Relaxed structures: Fm-3m NaF(100) on I4/mmm OsAl2(001)

1 cell of NaF(100) on 1 of OsAl2(001), with [01-1] along [010]; the film is strained by −2.0% and −2.0% in the plane and +0.9% along its normal. The learned potential PET-MAD placed the film on the substrate, for up to three pairs of terminations. DFT then relaxed up to 6 Å on each side of the interface, with the rest of the substrate held and the rest of the film rigid, and the same atoms of each slab alone.

The interface (12 Al, 8 F, 8 Na and 6 Os atoms), relaxed in r2SCAN+rVV10:
34
Lattice="3.1491 0 0 0 3.1491 0 0 0 56" pbc="T T F"
Al 0.006 0.002 7.212
Os 1.58 1.575 8.527
Al 0.004 0.001 9.847
Al 1.576 1.575 11.327
Os 0 0 12.632
Al 1.575 1.575 13.969
Al 0 0 15.437
Os 1.575 1.575 16.774
Al 0 0 18.111
Al 1.575 1.575 19.579
Os 0 0 20.916
Al 1.575 1.575 22.254
Al 0 0 23.722
Os 1.575 1.575 25.059
Al 0 0 26.397
Al 1.576 1.574 27.861
Os 0.002 3.148 29.23
Al 1.576 1.574 30.501
F 1.575 1.574 32.628
Na 0.001 3.148 32.63
F 0.002 3.149 34.937
Na 1.577 1.574 34.966
F 1.58 1.574 37.255
Na 0.006 3.149 37.278
Na 1.584 1.573 39.578
F 0.009 3.148 39.578
F 1.584 1.573 41.872
Na 0.009 3.148 41.872
Na 1.584 1.573 44.166
F 0.009 3.148 44.166
Na 0.015 0.002 46.476
F 1.591 1.577 46.468
Na 1.585 1.571 48.764
F 0.012 3.146 48.804

The strained slab of Fm-3m NaF(100) alone (8 F and 8 Na atoms), relaxed in r2SCAN+rVV10:
16
Lattice="3.1491 0 0 0 3.1491 0 0 0 30.24" pbc="T T F"
F 1.563 1.578 7.049
Na 3.138 0.003 7.065
F 3.138 0.004 9.367
Na 1.563 1.578 9.364
Na 3.136 0.005 11.674
F 1.562 1.58 11.674
F 3.137 0.002 13.98
Na 1.563 1.577 13.98
Na 3.137 0.002 16.274
F 1.563 1.577 16.274
F 3.137 0.002 18.568
Na 1.563 1.577 18.568
Na 3.143 0.005 20.878
F 1.57 1.581 20.87
F 3.139 0 23.206
Na 1.564 1.574 23.166
